Relaxed point defects in BeS (F-43m)

Each is one defect in a periodic cell, named by the atoms that it adds and removes. Nearby atoms may have rearranged, and its site needn't be the most stable one. Unless it was free, the lattice is the bulk crystal's, which may come from another functional.

Cl in place of one S atom (Be27ClS26, charge -1), loosely relaxed in r2SCAN:
54
Lattice="-7.3036 0 7.3036 0 7.3036 7.3036 -7.3036 7.3036 0" pbc="T T T"
Be -2.444 4.857 2.421
Be -4.78 7.302 2.525
Be -7.304 9.827 2.528
S -3.666 3.638 3.633
S -6.091 6.085 3.631
S -8.52 8.514 3.632
Be -2.45 2.411 4.86
Be -4.893 4.852 4.861
Be -7.3 7.305 4.876
Be -0.383 5.228 5.227
Be -2.086 6.933 5.214
S -6.095 3.639 6.083
S -8.525 6.082 6.075
S -3.748 6.062 6.068
S -10.966 8.51 6.082
S -6.087 8.519 6.073
S -8.545 10.857 6.068
Be -0.5 6.805 6.8
Be -2.057 5.246 6.897
Be -7.302 4.874 7.309
Be -9.733 7.304 7.31
Be -4.894 7.291 7.297
Be -7.314 9.714 7.297
Be -2.444 9.736 7.296
Be -12.087 9.821 7.309
Be -4.87 12.162 7.295
S -8.518 3.637 8.512
S -10.968 6.085 8.512
S -6.089 6.077 8.512
S -8.527 8.517 8.512
S -3.658 8.509 8.5
S -6.096 10.95 8.5
S -10.957 10.952 8.522
Cl -13.336 8.57 8.576
S -8.512 13.398 8.587
Be -7.306 7.299 9.712
Be -2.448 7.295 9.74
Be -9.819 9.728 9.735
Be -4.879 9.727 9.721
Be -12.18 12.088 9.736
Be -7.312 12.157 9.74
S -8.528 6.076 10.852
S -6.089 8.516 10.937
S -8.528 10.948 10.942
S -10.96 13.383 10.942
S -10.941 8.509 10.963
S -13.395 10.966 10.96
Be -12.179 9.73 12.094
Be -4.863 7.3 12.157
Be -7.306 9.743 12.156
Be -9.746 12.163 12.166
S -8.495 8.596 13.395
S -10.963 10.946 13.378
S -13.318 13.415 13.395

Cl in place of one S atom (Be64ClS63, charge +1), relaxed in r2SCAN:
128
Lattice="-9.7382 0 9.7382 0 9.7382 9.7382 -9.7382 9.7382 0" pbc="T T T"
Be -4.876 2.437 2.438
Be -7.3 4.861 2.438
Be -2.447 4.88 2.445
Be -4.857 7.29 2.445
Be -0.113 2.546 2.546
Be -7.196 9.63 2.54
S -3.652 3.655 3.654
S -6.084 6.087 3.655
S -8.526 8.521 3.654
S -10.957 10.95 3.654
Be -7.3 2.437 4.863
Be -2.446 2.444 4.881
Be -4.866 4.87 4.872
Be -0.01 4.88 4.881
Be -12.173 7.303 4.868
Be -7.293 7.291 4.881
Be -2.437 7.3 4.872
Be -9.733 9.741 4.891
Be -4.858 9.726 4.881
Be -7.307 12.167 4.891
S -6.084 3.656 6.087
S -8.52 6.088 6.087
S -3.652 6.088 6.088
S -10.955 8.524 6.087
S -6.084 8.52 6.087
S -13.39 10.958 6.086
S -8.521 10.957 6.095
S -10.957 13.393 6.087
Be -4.857 2.444 7.291
Be -12.172 4.868 7.303
Be -7.293 4.88 7.292
Be -2.436 4.87 7.302
Be -14.608 7.303 7.303
Be -9.734 7.305 7.306
Be -4.867 7.3 7.302
Be -0.01 7.291 7.292
Be -12.17 9.741 7.306
Be -7.299 9.733 7.31
Be -2.446 9.726 7.292
Be -9.742 12.175 7.311
Be -4.871 12.168 7.306
Be -7.307 14.604 7.306
S -8.527 3.656 8.519
S -10.954 6.088 8.523
S -6.084 6.088 8.519
S -13.391 8.524 8.523
S -8.521 8.523 8.522
S -3.652 8.52 8.519
S -15.822 10.951 8.518
S -10.955 10.957 8.522
S -6.087 10.957 8.522
S -13.39 13.394 8.52
S -8.521 13.391 8.522
S -10.958 15.826 8.519
Be -7.194 2.543 9.627
Be -0.102 9.635 9.635
Be -9.733 4.89 9.742
Be -4.858 4.879 9.728
Be -12.17 7.305 9.742
Be -7.299 7.309 9.734
Be -2.445 7.291 9.728
Be -14.586 9.741 9.743
Be -9.737 9.739 9.739
Be -4.875 9.733 9.734
Be -12.166 12.175 9.734
Be -7.305 12.17 9.74
Be -2.456 12.166 9.741
Be -9.742 14.6 9.734
Be -4.872 14.604 9.742
Be -7.308 17.02 9.742
S -10.958 3.656 10.949
Cl -18.259 10.95 10.947
S -13.39 6.088 10.957
S -8.521 6.096 10.956
S -15.822 8.52 10.95
S -10.955 8.523 10.956
S -6.087 8.523 10.955
S -13.382 10.957 10.956
S -8.521 10.957 10.955
S -3.66 10.957 10.956
S -15.823 13.393 10.961
S -10.955 13.391 10.955
S -6.087 13.391 10.956
S -13.39 15.826 10.955
S -8.521 15.818 10.956
S -10.957 18.259 10.96
Be -7.308 4.89 12.167
Be -9.742 7.309 12.177
Be -4.871 7.305 12.168
Be -12.166 9.733 12.177
Be -7.305 9.739 12.17
Be -2.456 9.74 12.167
Be -14.586 12.167 12.169
Be -9.736 12.17 12.171
Be -12.17 14.604 12.168
Be -9.734 17.02 12.168
S -10.958 6.088 13.393
S -13.39 8.52 13.393
S -8.521 8.524 13.39
S -15.824 10.962 13.391
S -10.955 10.957 13.39
S -6.088 10.957 13.389
S -18.253 13.393 13.392
S -13.39 13.39 13.389
S -8.521 13.39 13.389
S -15.826 15.826 13.389
S -10.954 15.826 13.389
S -13.391 18.262 13.389
Be -7.307 7.305 14.605
Be -9.742 9.733 14.601
Be -4.872 9.741 14.605
Be -12.17 12.167 14.605
Be -14.607 14.606 14.607
Be -9.734 14.603 14.604
S -10.958 8.52 15.825
S -13.39 10.956 15.825
S -8.521 10.957 15.817
S -15.826 13.39 15.825
S -10.954 13.39 15.825
S -18.26 15.826 15.825
S -13.39 15.826 15.825
S -15.827 18.262 15.825
Be -7.309 9.741 17.021
Be -9.735 12.167 17.02
S -10.958 10.962 18.257
S -13.39 13.39 18.261
S -15.826 15.826 18.261
S -18.255 18.258 18.257

Cl in place of one S atom (Be64ClS63, atomic moments summing to 0.2 μB), relaxed in r2SCAN:
128
Lattice="-9.7382 0 9.7382 0 9.7382 9.7382 -9.7382 9.7382 0" pbc="T T T"
Be -4.876 2.439 2.441
Be -7.3 4.861 2.438
Be -2.439 4.871 2.445
Be -4.864 7.298 2.446
Be -7.19 9.618 2.547
Be -0.132 2.562 2.566
S -3.652 3.654 3.654
S -6.086 6.087 3.654
S -8.526 8.518 3.654
S -10.961 10.947 3.658
Be -7.297 2.439 4.864
Be -2.436 2.444 4.872
Be -4.871 4.864 4.869
Be -0.009 4.869 4.874
Be -12.169 7.307 4.865
Be -7.293 7.299 4.874
Be -9.739 9.733 4.881
Be -4.863 9.726 4.875
Be -7.303 12.174 4.88
S -6.085 3.655 6.087
S -8.521 6.089 6.086
S -3.652 6.088 6.088
S -10.955 8.524 6.087
S -6.085 8.522 6.087
S -13.39 10.958 6.087
S -8.522 10.958 6.091
S -10.956 13.392 6.087
Be -4.866 2.444 7.301
Be -12.171 4.864 7.306
Be -7.293 4.871 7.299
Be -14.611 7.308 7.308
Be -9.738 7.308 7.308
Be -4.871 7.304 7.306
Be -0.01 7.299 7.3
Be -12.168 9.737 7.307
Be -7.301 9.732 7.309
Be -2.44 9.725 7.298
Be -9.744 12.178 7.311
Be -4.874 12.172 7.308
Be -12.169 14.601 7.306
Be -7.306 14.601 7.307
S -8.526 3.659 8.517
S -10.955 6.089 8.522
S -6.085 6.087 8.521
S -13.389 8.524 8.522
S -8.52 8.523 8.523
S -3.651 8.52 8.521
S -15.818 10.949 8.515
S -10.955 10.958 8.523
S -6.088 10.955 8.523
S -13.39 13.394 8.521
S -8.522 13.392 8.523
S -10.958 15.826 8.521
Be -7.175 2.558 9.609
Be -0.11 9.621 9.627
Be -9.74 4.877 9.737
Be -4.866 4.869 9.73
Be -12.168 7.308 9.739
Be -7.298 7.308 9.734
Be -2.436 7.3 9.73
Be -14.597 9.732 9.738
Be -9.739 9.734 9.737
Be -4.873 9.731 9.736
Be -12.166 12.178 9.732
Be -7.302 12.174 9.737
Be -2.444 12.174 9.739
Be -9.742 14.6 9.735
Be -4.873 14.601 9.741
Be -7.301 17.03 9.736
S -10.96 3.66 10.951
S -13.391 6.089 10.957
S -8.521 6.09 10.956
S -15.821 8.518 10.952
S -10.954 8.524 10.957
S -6.088 8.524 10.955
Cl -18.259 10.949 10.958
S -13.387 10.957 10.955
S -8.521 10.958 10.956
S -3.656 10.958 10.956
S -15.823 13.394 10.961
S -10.955 13.391 10.954
S -6.088 13.391 10.958
S -13.389 15.827 10.953
S -8.521 15.824 10.956
S -10.957 18.259 10.961
Be -7.3 4.878 12.174
Be -9.743 7.309 12.178
Be -4.873 7.308 12.172
Be -12.168 9.732 12.176
Be -7.302 9.734 12.174
Be -2.446 9.732 12.174
Be -14.595 12.174 12.173
Be -9.739 12.174 12.173
Be -12.169 14.601 12.169
Be -9.741 17.029 12.175
S -10.955 6.087 13.391
S -13.389 8.522 13.393
S -8.522 8.524 13.39
S -15.822 10.962 13.392
S -10.954 10.955 13.389
S -6.088 10.958 13.389
S -18.253 13.397 13.393
S -13.388 13.392 13.389
S -8.519 13.39 13.389
S -15.825 15.827 13.391
S -10.956 15.823 13.391
S -13.392 18.262 13.39
Be -12.17 7.302 14.606
Be -7.303 7.309 14.603
Be -9.741 9.731 14.604
Be -4.874 9.737 14.604
Be -12.167 12.171 14.603
Be -14.609 14.603 14.605
Be -9.736 14.6 14.604
S -10.957 8.521 15.825
S -13.39 10.958 15.825
S -8.52 10.957 15.822
S -15.826 13.391 15.825
S -10.955 13.391 15.825
S -18.26 15.827 15.825
S -13.39 15.827 15.825
S -15.825 18.262 15.825
Be -7.302 9.732 17.031
Be -9.738 12.173 17.032
S -10.959 10.96 18.257
S -13.391 13.391 18.261
S -15.825 15.824 18.26
S -18.255 18.257 18.256

Cl in place of one S atom (Be27ClS26, charge -1), loosely relaxed in HSE06:
54
Lattice="-7.3036 0 7.3036 0 7.3036 7.3036 -7.3036 7.3036 0" pbc="T T T"
Be -2.445 4.858 2.42
Be -4.781 7.304 2.526
S -3.664 3.638 3.632
S -6.092 6.087 3.636
S -8.519 8.517 3.632
Be -2.452 2.409 4.86
Be -4.893 4.85 4.859
Be -7.302 7.306 4.878
Be -0.386 5.231 5.232
Be -2.083 6.928 5.221
S -6.095 3.642 6.086
S -8.526 6.078 6.076
S -3.75 6.059 6.07
S -10.966 8.511 6.087
S -6.083 8.523 6.067
S -8.547 10.856 6.07
Be -0.495 6.809 6.803
Be -2.048 5.255 6.889
Be -7.301 4.875 7.313
Be -9.729 7.305 7.311
Be -4.895 7.294 7.299
Be -7.313 9.711 7.298
Be -2.447 9.737 7.296
Be -12.089 9.822 7.317
Be -4.869 12.159 7.296
S -8.52 3.637 8.513
S -10.967 6.087 8.51
S -6.082 6.073 8.516
S -8.533 8.524 8.518
S -3.657 8.509 8.502
S -6.097 10.948 8.502
S -10.942 10.967 8.505
Cl -13.34 8.564 8.572
S -8.515 13.395 8.586
Be -7.305 7.3 9.707
Be -2.45 7.294 9.743
Be -9.835 9.729 9.734
Be -4.879 9.727 9.722
Be -12.18 12.072 9.733
Be -7.311 12.157 9.742
Be -14.602 9.827 9.83
S -8.527 6.078 10.854
S -6.091 8.515 10.935
S -8.534 10.944 10.936
S -10.966 13.374 10.937
S -10.93 8.497 10.975
S -13.408 10.977 10.974
Be -12.179 9.728 12.083
Be -4.859 7.302 12.154
Be -7.304 9.747 12.154
Be -9.746 12.163 12.164
S -8.496 8.597 13.39
S -10.966 10.944 13.371
S -13.316 13.414 13.391

Sb in place of one S atom (Be27S26Sb, charge +3, atomic moments summing to 1.1 μB), relaxed in r2SCAN:
54
Lattice="-7.3036 0 7.3036 0 7.3036 7.3036 -7.3036 7.3036 0" pbc="T T T"
Be -2.434 4.87 2.448
Be -0.281 2.74 2.714
Be -4.575 7.013 2.714
S -3.65 3.653 3.649
S -6.099 6.071 3.677
S -8.527 8.505 3.671
Be -2.434 2.477 4.872
Be -9.733 4.872 4.872
Be -4.833 4.866 4.873
Be -0.026 4.869 4.86
Be -7.29 7.312 4.933
Be -2.436 7.269 4.859
Be -4.875 9.733 4.924
S -6.113 3.662 6.074
S -8.521 6.086 6.084
S -3.651 6.092 6.091
S -10.947 8.491 6.076
S -6.082 8.524 6.096
S -8.513 10.955 6.091
Be -0.283 7.015 6.928
Be -4.561 2.747 6.956
Be -2.429 4.873 7.235
Be -7.301 4.916 7.328
Be -9.692 7.303 7.33
Be -4.876 7.317 7.324
Be -7.29 9.728 7.324
Be -2.476 9.743 7.321
Be -4.865 12.129 7.32
S -8.538 3.672 8.503
S -10.937 6.068 8.504
S -6.087 6.098 8.517
S -8.51 8.519 8.518
S -3.654 8.529 8.516
S -6.077 10.949 8.516
Sb -13.451 8.46 8.607
S -10.966 10.945 8.553
S -8.48 13.428 8.553
Be -4.894 4.928 9.744
Be -7.296 7.311 9.737
Be -2.485 7.339 9.743
Be -9.681 9.711 9.743
Be -4.872 9.733 9.737
Be -7.266 12.118 9.746
S -8.52 6.086 10.947
S -6.083 8.523 10.938
S -8.519 10.963 10.94
S -10.945 13.392 10.94
S -10.941 8.542 10.97
S -13.368 10.974 10.974
Be -4.876 7.312 12.115
Be -7.292 9.732 12.116
S -8.541 8.553 13.357
S -10.949 10.96 13.383
S -13.358 13.366 13.354

Sb in place of one S atom (Be64S63Sb, charge -1), loosely relaxed in r2SCAN:
128
Lattice="-9.7382 0 9.7382 0 9.7382 9.7382 -9.7382 9.7382 0" pbc="T T T"
Be -4.866 2.434 2.435
Be -7.304 4.872 2.434
Be -9.737 7.31 2.435
Be -12.165 9.737 2.435
Be -0.097 2.531 2.533
Be -7.206 9.64 2.532
S -3.657 3.657 3.655
S -6.084 6.085 3.654
S -8.517 8.479 3.697
S -11.001 10.962 3.697
Be -7.303 2.433 4.873
Be -9.742 4.87 4.873
Be -4.872 4.867 4.867
Be -7.314 7.289 4.883
Be -14.605 9.732 4.872
Be -9.738 9.738 4.862
Be -12.187 12.162 4.884
S -6.084 3.656 6.082
S -8.524 6.088 6.087
S -3.652 6.089 6.085
S -10.958 8.519 6.089
S -6.084 8.52 6.09
S -13.39 10.954 6.087
S -8.521 10.957 6.087
S -10.959 13.395 6.091
Be -9.736 2.432 7.313
Be -12.172 4.867 7.304
Be -7.313 4.883 7.29
Be -9.742 7.299 7.302
Be -4.871 7.306 7.306
Be -17.042 9.738 7.312
Be -12.175 9.732 7.301
Be -7.304 9.738 7.3
Be -14.592 12.162 7.289
Be -9.738 12.172 7.3
Be -12.17 14.606 7.306
S -8.515 3.697 8.477
S -10.958 6.089 8.519
S -6.084 6.093 8.518
S -13.387 8.519 8.518
S -8.523 8.521 8.52
S -3.656 8.521 8.519
S -15.78 10.963 8.476
S -10.957 10.956 8.519
S -6.086 10.958 8.52
S -13.386 13.394 8.518
S -8.52 13.392 8.519
S -10.958 15.823 8.519
Be -7.204 2.532 9.642
Be -0.101 9.636 9.639
Be -12.163 2.432 9.74
Be -14.604 4.87 9.734
Be -9.736 4.859 9.74
Be -17.042 7.31 9.739
Be -12.174 7.299 9.734
Be -7.304 7.299 9.738
Be -14.615 9.738 9.738
Be -9.739 9.736 9.736
Be -4.865 9.738 9.739
Be -12.176 12.172 9.738
Be -7.302 12.173 9.736
Be -14.591 14.623 9.747
Be -9.738 14.61 9.738
Be -12.187 17.027 9.748
Sb -18.263 10.953 10.945
S -15.778 13.438 10.95
S -11 3.698 10.96
S -13.39 6.088 10.953
S -8.521 6.089 10.956
S -15.781 8.479 10.959
S -10.956 8.521 10.954
S -6.086 8.521 10.957
S -13.39 10.957 10.955
S -8.521 10.957 10.955
S -3.653 10.957 10.957
S -10.957 13.392 10.956
S -6.086 13.392 10.954
S -13.39 15.826 10.959
S -8.521 15.826 10.955
S -11.001 18.215 10.952
Be -12.187 4.883 12.163
Be -14.593 7.289 12.162
Be -9.738 7.299 12.173
Be -12.176 9.738 12.172
Be -7.302 9.736 12.174
Be -14.616 12.171 12.172
Be -9.739 12.173 12.174
Be -17.042 14.597 12.172
Be -12.175 14.608 12.177
Be -14.605 17.038 12.177
S -10.959 6.093 13.393
S -13.386 8.52 13.392
S -8.519 8.522 13.391
S -15.78 10.953 13.435
S -10.956 10.958 13.391
S -6.086 10.955 13.391
S -18.264 13.438 13.436
S -13.388 13.393 13.393
S -8.522 13.392 13.391
S -15.822 15.827 13.392
S -10.958 15.823 13.393
S -13.393 18.257 13.393
Be -12.17 7.307 14.605
Be -14.593 9.748 14.622
Be -9.737 9.738 14.611
Be -17.043 12.171 14.599
Be -12.175 12.175 14.611
Be -19.467 14.622 14.622
Be -14.606 14.606 14.608
Be -17.037 17.038 14.609
Be -12.174 17.039 14.609
S -10.957 8.521 15.821
S -13.389 10.96 15.825
S -8.52 10.957 15.824
S -15.822 13.393 15.827
S -10.958 13.393 15.823
S -18.256 15.827 15.825
S -13.39 15.825 15.825
S -15.822 18.257 15.822
Be -12.186 9.748 17.028
Be -14.604 12.175 17.039
Be -17.037 14.608 17.039
Be -19.466 17.027 17.027
Be -14.606 17.039 17.041
S -10.999 10.953 18.216
S -18.263 18.216 18.215
S -13.392 13.393 18.257
S -15.822 15.823 18.256

Sb in place of one S atom (Be64S63Sb, charge +1, atomic moments summing to 1.2 μB), loosely relaxed in r2SCAN:
128
Lattice="-9.7382 0 9.7382 0 9.7382 9.7382 -9.7382 9.7382 0" pbc="T T T"
Be -7.295 7.292 0.024
Be -7.296 4.862 2.442
Be -2.463 4.895 2.438
Be -9.716 7.289 2.445
Be -4.833 7.268 2.454
Be -0.235 2.652 2.609
Be -7.12 9.594 2.631
S -3.65 3.649 3.649
S -6.075 6.073 3.661
S -8.501 8.465 3.711
S -10.971 10.939 3.662
Be -2.457 2.448 4.891
Be -4.861 4.863 4.874
Be -0.013 4.886 4.889
Be -7.284 7.266 4.904
Be -2.428 7.293 4.873
Be -9.712 9.719 4.889
Be -4.825 9.719 4.91
Be -7.284 12.148 4.89
S -6.084 3.651 6.086
S -8.53 6.085 6.088
S -3.644 6.079 6.092
S -10.959 8.523 6.084
S -6.074 8.509 6.1
S -13.39 10.944 6.084
S -8.514 10.95 6.089
S -10.95 13.384 6.087
Be -4.843 2.451 7.281
Be -7.297 4.898 7.272
Be -9.739 7.308 7.303
Be -4.862 7.293 7.308
Be -0.017 7.28 7.282
Be -12.166 9.735 7.31
Be -7.293 9.727 7.308
Be -2.47 9.73 7.268
Be -9.731 12.166 7.31
Be -4.876 12.173 7.301
Be -12.169 14.603 7.305
Be -7.304 14.604 7.309
S -8.543 3.702 8.467
S -10.965 6.097 8.511
S -6.085 6.084 8.522
S -13.393 8.525 8.519
S -8.521 8.521 8.517
S -3.653 8.518 8.52
S -15.808 10.945 8.502
S -10.952 10.954 8.521
S -6.087 10.957 8.517
S -13.384 13.387 8.524
S -8.518 13.39 8.521
S -10.952 15.821 8.524
Be -7.15 2.651 9.51
Be -0.221 9.62 9.519
Be -9.741 4.904 9.727
Be -4.846 4.886 9.726
Be -12.171 7.311 9.735
Be -7.302 7.309 9.732
Be -2.455 7.28 9.724
Be -9.733 9.737 9.739
Be -4.878 9.733 9.731
Be -12.162 12.168 9.743
Be -7.304 12.168 9.739
Be -2.476 12.173 9.723
Be -9.733 14.599 9.742
Be -4.88 14.608 9.735
Be -14.586 9.725 9.763
S -10.998 3.69 10.929
S -13.387 6.084 10.943
S -8.524 6.095 10.949
S -3.663 10.959 10.948
S -15.77 8.472 10.978
S -10.955 8.523 10.952
S -6.09 8.523 10.952
Sb -18.21 10.881 10.978
S -13.382 10.953 10.962
S -8.521 10.957 10.955
S -15.815 13.398 10.96
S -10.952 13.391 10.959
S -6.088 13.392 10.952
S -13.391 15.825 10.963
S -8.516 15.823 10.961
S -10.969 18.252 10.954
Be -7.311 4.891 12.16
Be -9.74 7.31 12.171
Be -4.878 7.308 12.169
Be -12.164 9.729 12.181
Be -7.307 9.739 12.169
Be -2.464 9.739 12.158
Be -14.584 12.151 12.189
Be -9.735 12.169 12.174
Be -4.878 12.173 12.171
Be -12.165 14.603 12.173
S -10.951 6.083 13.386
S -13.372 8.51 13.4
S -8.523 8.524 13.387
S -10.956 10.959 13.391
S -6.09 10.958 13.387
S -18.248 13.395 13.394
S -13.39 13.398 13.387
S -8.523 13.393 13.391
S -15.83 15.826 13.384
S -10.957 15.832 13.385
S -13.396 18.262 13.384
S -15.747 10.945 13.465
Be -7.308 7.308 14.599
Be -9.743 9.735 14.601
Be -4.879 9.737 14.599
Be -12.173 12.173 14.601
Be -7.304 12.175 14.601
Be -14.61 14.609 14.604
Be -9.739 14.609 14.599
Be -12.176 17.044 14.603
S -10.955 8.519 15.823
S -13.387 10.967 15.826
S -8.527 10.962 15.816
S -15.827 13.398 15.823
S -10.966 13.405 15.81
S -18.252 15.824 15.822
S -13.398 15.834 15.817
S -15.831 18.263 15.821
Be -7.316 9.744 17.016
Be -9.751 12.179 17.002
Be -12.183 14.615 17.032
Be -14.612 17.045 17.04
S -11.024 10.979 18.19
S -13.404 13.403 18.248
S -18.258 18.251 18.245
S -15.831 15.833 18.258

Sb in place of one S atom (Be64S63Sb, atomic moments summing to 0.6 μB), relaxed in r2SCAN:
128
Lattice="-9.7382 0 9.7382 0 9.7382 9.7382 -9.7382 9.7382 0" pbc="T T T"
Be -2.429 0.008 2.424
Be -4.867 2.437 2.435
Be -7.299 4.868 2.435
Be -2.459 4.892 2.437
Be -9.728 7.303 2.428
Be -4.846 7.277 2.438
Be -0.102 2.617 2.549
Be -7.14 9.619 2.558
S -3.659 3.654 3.661
S -6.085 6.077 3.662
S -8.51 8.491 3.688
S -10.973 10.969 3.677
Be -4.872 4.863 4.876
Be -12.168 7.306 4.862
Be -7.302 7.284 4.891
Be -2.438 7.299 4.873
Be -9.729 9.743 4.877
Be -4.847 9.736 4.898
Be -12.185 12.174 4.887
Be -7.3 12.172 4.881
Be -9.738 14.63 4.898
S -6.094 3.646 6.091
S -8.53 6.083 6.092
S -3.657 6.082 6.097
S -10.954 8.525 6.085
S -6.087 8.518 6.103
S -13.394 10.949 6.091
S -8.518 10.96 6.095
S -10.959 13.391 6.102
Be -7.312 4.88 7.29
Be -9.741 7.308 7.306
Be -4.874 7.298 7.311
Be -0.001 7.275 7.277
Be -12.168 9.734 7.307
Be -7.301 9.737 7.312
Be -2.459 9.735 7.278
Be -14.599 12.167 7.293
Be -9.738 12.173 7.312
Be -4.868 12.175 7.307
Be -12.178 14.601 7.31
Be -7.299 14.605 7.307
S -8.543 3.671 8.501
S -10.959 6.093 8.516
S -6.095 6.083 8.53
S -13.389 8.521 8.517
S -8.523 8.523 8.527
S -3.661 8.519 8.523
S -15.819 10.938 8.509
S -10.957 10.955 8.527
S -6.084 10.96 8.526
S -13.397 13.383 8.53
S -8.518 13.393 8.526
S -10.96 15.816 8.522
Be -7.146 2.61 9.564
Be -0.097 9.632 9.55
Be -4.858 4.881 9.739
Be -12.173 7.303 9.738
Be -7.307 7.305 9.743
Be -2.449 7.287 9.73
Be -9.74 9.736 9.743
Be -4.867 9.739 9.739
Be -12.172 12.167 9.743
Be -7.301 12.173 9.741
Be -9.737 14.606 9.739
Be -7.298 17.034 9.737
Be -9.755 4.886 9.752
Be -14.594 9.719 9.756
S -10.977 18.236 10.943
S -11.007 3.711 10.957
S -13.389 6.088 10.951
S -8.527 6.092 10.959
S -15.77 8.467 10.961
S -10.958 8.522 10.957
S -6.086 8.524 10.956
Sb -18.307 10.899 11.015
S -13.389 10.95 10.96
S -8.521 10.957 10.956
S -3.649 10.963 10.954
S -15.813 13.407 10.975
S -10.956 13.39 10.956
S -6.083 13.393 10.956
S -13.393 15.824 10.96
S -8.516 15.826 10.954
Be -7.319 4.884 12.185
Be -9.746 7.304 12.179
Be -4.867 7.307 12.171
Be -12.173 9.729 12.179
Be -7.304 9.737 12.17
Be -14.597 12.153 12.186
Be -9.739 12.17 12.17
Be -12.17 14.606 12.172
S -10.959 6.094 13.398
S -13.384 8.517 13.399
S -8.521 8.523 13.387
S -15.772 10.953 13.447
S -10.957 10.956 13.387
S -6.086 10.957 13.386
S -18.256 13.449 13.448
S -13.388 13.394 13.387
S -8.521 13.391 13.386
S -15.82 15.831 13.388
S -10.953 15.829 13.384
S -13.384 18.266 13.383
Be -7.303 7.304 14.602
Be -9.745 9.731 14.6
Be -4.868 9.735 14.597
Be -12.173 12.171 14.602
Be -7.306 12.169 14.599
Be -14.606 14.607 14.604
Be -9.74 14.605 14.598
S -10.96 8.517 15.817
S -13.39 10.964 15.825
S -8.524 10.953 15.813
S -15.818 13.396 15.829
S -10.958 13.395 15.815
S -18.25 15.826 15.825
S -13.387 15.829 15.816
S -15.819 18.259 15.815
Be -7.318 9.722 17.018
Be -9.753 12.158 17.019
Be -12.174 14.608 17.036
Be -14.604 17.038 17.036
S -11.007 10.955 18.199
S -18.258 18.204 18.196
S -13.389 13.397 18.255
S -15.818 15.825 18.255
Be -12.175 12.175 19.474
Be -14.605 14.606 19.474

Sb in place of one S atom (Be64S63Sb, charge +2, atomic moments summing to 0.6 μB), relaxed in r2SCAN:
128
Lattice="-9.7382 0 9.7382 0 9.7382 9.7382 -9.7382 9.7382 0" pbc="T T T"
Be -7.276 7.261 0.025
Be -2.469 0.036 2.435
Be -4.88 2.444 2.436
Be -7.29 4.856 2.439
Be -2.479 4.915 2.448
Be -9.691 7.27 2.447
Be -4.827 7.263 2.454
Be -0.245 2.677 2.565
Be -7.09 9.527 2.584
S -3.659 3.66 3.655
S -6.076 6.076 3.66
S -8.502 8.482 3.692
S -10.975 10.965 3.668
Be -2.459 2.467 4.891
Be -4.864 4.872 4.873
Be -0.037 4.899 4.905
Be -7.274 7.273 4.897
Be -2.435 7.299 4.879
Be -9.72 9.738 4.887
Be -4.828 9.701 4.916
Be -7.299 12.154 4.903
S -6.086 3.654 6.079
S -8.53 6.092 6.074
S -3.649 6.086 6.1
S -10.954 8.527 6.069
S -6.078 8.51 6.108
S -13.387 10.948 6.073
S -8.521 10.954 6.095
S -10.962 13.395 6.102
Be -4.835 2.454 7.257
Be -7.293 4.909 7.251
Be -2.439 4.872 7.309
Be -9.739 7.314 7.296
Be -4.864 7.296 7.31
Be -0.018 7.275 7.274
Be -12.163 9.736 7.3
Be -7.3 9.732 7.315
Be -2.464 9.727 7.272
Be -9.739 12.171 7.315
Be -4.876 12.169 7.304
Be -7.304 14.598 7.308
S -8.558 3.703 8.456
S -10.964 6.099 8.501
S -6.096 6.082 8.526
S -13.387 8.521 8.504
S -8.524 8.522 8.518
S -3.649 8.526 8.53
S -15.799 10.926 8.478
S -10.957 10.955 8.518
S -6.088 10.958 8.519
S -13.395 13.381 8.527
S -8.521 13.39 8.52
S -10.951 15.827 8.53
Be -7.093 2.68 9.366
Be -0.303 9.455 9.38
Be -9.762 4.918 9.735
Be -4.853 4.886 9.69
Be -12.171 7.309 9.732
Be -7.312 7.317 9.737
Be -2.462 7.276 9.708
Be -9.738 9.737 9.738
Be -4.884 9.743 9.738
Be -12.161 12.161 9.741
Be -7.304 12.17 9.739
Be -2.482 12.196 9.747
Be -9.731 14.591 9.742
Be -4.873 14.604 9.735
Be -14.568 9.711 9.751
S -11.032 3.734 10.935
S -13.391 6.091 10.942
S -8.533 6.096 10.948
S -6.093 8.526 10.948
S -8.522 10.956 10.949
S -3.662 10.967 10.95
S -10.954 13.385 10.95
S -15.75 8.451 10.956
S -10.958 8.521 10.95
S -13.383 10.943 10.953
S -15.904 13.308 10.984
S -6.085 13.392 10.951
S -13.403 15.814 10.955
S -8.51 15.814 10.954
S -10.912 18.3 10.981
Sb -18.147 11.041 11.115
Be -7.35 4.902 12.178
Be -9.75 7.314 12.174
Be -4.884 7.311 12.163
Be -12.163 9.723 12.177
Be -7.31 9.743 12.166
Be -14.576 12.115 12.193
Be -9.734 12.165 12.167
Be -12.165 14.591 12.165
S -10.96 6.096 13.397
S -13.375 8.512 13.403
S -8.526 8.523 13.381
S -10.957 10.952 13.382
S -6.088 10.96 13.38
S -18.268 13.411 13.419
S -13.399 13.385 13.373
S -8.519 13.389 13.381
S -15.833 15.817 13.371
S -10.955 15.829 13.37
S -13.387 18.262 13.369
S -15.773 10.935 13.452
Be -7.309 7.306 14.588
Be -9.742 9.734 14.587
Be -4.874 9.738 14.586
Be -12.172 12.164 14.591
Be -7.3 12.176 14.586
Be -14.612 14.602 14.596
Be -9.736 14.603 14.587
Be -12.17 17.043 14.593
S -10.952 8.525 15.828
S -13.383 10.96 15.829
S -8.523 10.957 15.799
S -15.827 13.391 15.818
S -10.965 13.396 15.802
S -18.253 15.83 15.824
S -13.393 15.827 15.802
S -15.824 18.255 15.805
Be -7.306 9.743 16.976
Be -9.737 12.176 16.974
Be -12.179 14.612 17.026
Be -14.604 17.037 17.028
S -10.973 10.994 18.235
S -13.397 13.398 18.244
S -15.823 15.825 18.247
S -18.225 18.258 18.252
